Relaxed structures: Fm-3m SnF3(111) on R-3m KPrO2(0001)

2 cells of SnF3(111) on 6 of KPrO2(0001), with [1-10] along [1-100]; the film is strained by +2.9% and +2.9% in the plane and −5.5% along its normal. The learned potential PET-MAD placed the film on the substrate, for up to three pairs of terminations. DFT then relaxed up to 6 Å on each side of the interface, with the rest of the substrate held and the rest of the film rigid, and the same atoms of each slab alone.

The interface (48 F, 18 K, 36 O, 18 Pr and 16 Sn atoms), relaxed in r2SCAN+rVV10:
136
Lattice="-5.4706 -3.1584 0 5.4706 -9.4753 0 0 0 50.4" pbc="T T F"
K 1.65 -9.577 7.343
K -0.173 -6.418 7.343
K -1.997 -3.26 7.343
O 3.535 -10.591 8.922
O 1.712 -7.433 8.922
O -0.112 -4.274 8.922
O 0.055 -10.495 9.118
O -1.768 -7.336 9.118
O -3.592 -4.178 9.118
Pr 3.647 -8.419 10.075
Pr 1.824 -5.26 10.075
Pr 0 -2.102 10.075
Pr 1.808 -11.586 10.333
Pr -0.015 -8.428 10.333
Pr -1.839 -5.269 10.333
O 3.584 -6.353 11.404
O 1.761 -3.195 11.404
O -0.063 -0.036 11.404
O 1.864 -9.45 11.49
O 0.04 -6.291 11.49
O -1.783 -3.133 11.49
K 0 -10.528 13.316
K -1.823 -7.37 13.316
K 1.823 -7.37 13.316
K -3.647 -4.211 13.316
K 0 -4.211 13.316
K -1.824 -1.053 13.316
O 0 -8.422 15.204
O 3.647 -8.422 15.204
O -1.823 -5.264 15.204
O 1.823 -5.264 15.204
O -3.647 -2.106 15.204
O 0 -2.106 15.204
Pr 1.823 -9.475 16.419
Pr 0 -6.317 16.419
Pr 3.647 -6.317 16.419
Pr -1.823 -3.158 16.419
Pr 1.823 -3.158 16.419
Pr 0 0 16.419
O 0 -10.528 17.634
O -1.823 -7.37 17.634
O 1.823 -7.37 17.634
O -3.647 -4.211 17.634
O 0 -4.211 17.634
O -1.824 -1.053 17.634
K 0 -8.422 19.522
K 3.647 -8.422 19.522
K -1.823 -5.264 19.522
K 1.823 -5.264 19.522
K -3.647 -2.106 19.522
K 0 -2.106 19.522
O 5.386 -9.506 21.293
O 1.871 -9.458 21.375
O 1.857 -3.227 21.428
O -1.776 -3.099 21.355
O 0.035 -6.315 21.543
O 3.607 -6.298 21.466
Pr -3.585 -4.254 22.412
Pr -0.009 -10.459 22.473
Pr 3.613 -10.526 22.564
Pr 1.809 -7.352 22.715
Pr 0.058 -4.237 22.702
Pr -1.838 -7.333 22.995
O -1.836 -5.079 23.708
O 0.031 -8.493 23.793
O -3.847 -2.314 23.779
O 4.027 -8.543 23.924
O 1.765 -5.355 23.867
O 0.002 -1.814 23.871
Sn -5.332 -3.197 25.087
F -2.003 -7.061 25.802
K -1.745 -3.149 25.771
F 2.675 -10.225 26.033
K -1.162 -9.643 25.982
K 0.516 -6.342 26.178
F 0.636 -3.78 26.799
F -3.105 -4.764 27.16
F 0.846 -8.583 27.456
Sn -2.985 -6.675 27.493
F 2.572 -5.468 27.75
Sn 2.37 -9.806 27.903
F 3.585 -8.277 27.928
F 0.864 -11.109 28.039
F -1.243 -6.372 28.339
F -1.69 -1.652 28.354
F 1.52 -3.323 29.261
Sn -0.503 -9.829 29.617
Sn -0.664 -3.49 29.645
F 1.83 -9.575 29.801
F 0.11 -11.539 30.874
F 0.079 -8.06 30.885
F 2.485 -6.626 30.852
F 0.11 -5.222 30.874
F -2.986 -3.468 30.852
F 0.079 -1.743 30.885
Sn 0.889 -6.641 32.013
Sn -4.582 -3.483 32.013
F 1.691 -11.539 33.146
F 1.691 -5.222 33.146
F 4.761 -9.818 33.171
F 1.671 -8.061 33.15
F -0.709 -6.66 33.171
F -3.8 -4.903 33.15
Sn 2.713 -9.8 34.381
Sn -2.758 -6.641 34.381
F 0.661 -9.784 35.587
F -1.713 -8.38 35.609
F 3.726 -8.06 35.62
F -1.744 -4.902 35.62
F 0.661 -3.468 35.587
F -1.713 -2.063 35.609
Sn -0.935 -9.8 36.748
Sn -0.935 -3.483 36.748
F -0.153 -11.219 37.885
F -0.132 -8.381 37.881
F 2.938 -6.66 37.907
F -0.153 -4.903 37.885
F -2.533 -3.501 37.907
F -0.132 -2.064 37.881
F 3.718 -9.792 38.987
Sn -4.788 -3.454 39.133
Sn 0.916 -6.627 39.2
F -3.401 -5.465 39.77
F 1.254 -10.665 40.098
F 2.13 -5.014 40.324
F -1.019 -6.481 40.702
Sn 2.938 -9.958 40.78
F 2.231 -8.13 40.774
F -1.836 -2.472 40.814
Sn -2.904 -6.513 41.327
F 4.783 -9.614 41.4
F 0.587 -3.243 41.842
F -2.524 -4.708 42.248
F 2.507 -10.566 42.634
Sn -1.37 -2.944 42.812
F -2.525 -7.374 42.981

The strained slab of Fm-3m SnF3(111) alone (48 F and 16 Sn atoms), relaxed in r2SCAN+rVV10:
64
Lattice="-5.4706 -3.1584 0 5.4706 -9.4753 0 0 0 30.24" pbc="T T F"
F 2.246 -9.3 6.563
Sn -4.27 -4.083 6.786
F -3.371 -6.3 6.911
F -0.897 -1.139 7.337
F -3.532 -2.271 7.804
Sn 2.842 -9.959 8.242
F -1.508 -4.871 8.2
F 3.81 -8.32 8.767
F -1.469 -7.838 8.753
Sn -2.707 -6.325 8.786
F -4.106 -4.752 8.77
F 1.171 -9.458 9.214
F 1.276 -4.268 9.367
F -1.991 -1.392 9.833
Sn -0.796 -9.72 10.324
Sn -0.919 -3.588 10.433
F -2.194 -5.782 10.586
F 0.178 -11.505 11.614
F 0.147 -8.026 11.625
F 2.553 -6.592 11.592
F 0.178 -5.188 11.614
F -2.918 -3.434 11.592
F 0.147 -1.709 11.625
Sn 0.957 -6.608 12.753
Sn -4.514 -3.449 12.753
F 1.759 -11.505 13.886
F 4.829 -9.784 13.911
F 1.739 -8.027 13.89
F -0.641 -6.626 13.911
F 1.759 -5.188 13.886
F -3.732 -4.869 13.89
Sn 2.781 -9.766 15.12
Sn -2.69 -6.607 15.12
F 0.729 -9.751 16.327
F -1.645 -8.346 16.349
F 0.729 -3.434 16.327
F -1.645 -2.03 16.349
F 3.794 -8.026 16.36
F -1.676 -4.868 16.36
Sn -0.867 -9.766 17.488
Sn -0.867 -3.449 17.488
F -0.085 -11.186 18.625
F -0.064 -8.347 18.621
F 3.006 -6.626 18.646
F -0.085 -4.869 18.625
F -2.465 -3.467 18.646
F -0.064 -2.03 18.621
F 3.786 -9.758 19.727
Sn 0.984 -6.593 19.94
Sn -4.72 -3.42 19.872
F -3.333 -5.431 20.51
F 1.322 -10.631 20.837
F 2.198 -4.98 21.064
F -0.951 -6.448 21.442
Sn 3.006 -9.924 21.52
F 2.298 -8.096 21.514
F -1.768 -2.438 21.554
F 4.851 -9.58 22.14
Sn -2.836 -6.479 22.067
F 0.655 -3.209 22.582
F -2.456 -4.674 22.988
F 2.575 -10.532 23.374
Sn -1.302 -2.91 23.552
F -2.457 -7.34 23.721
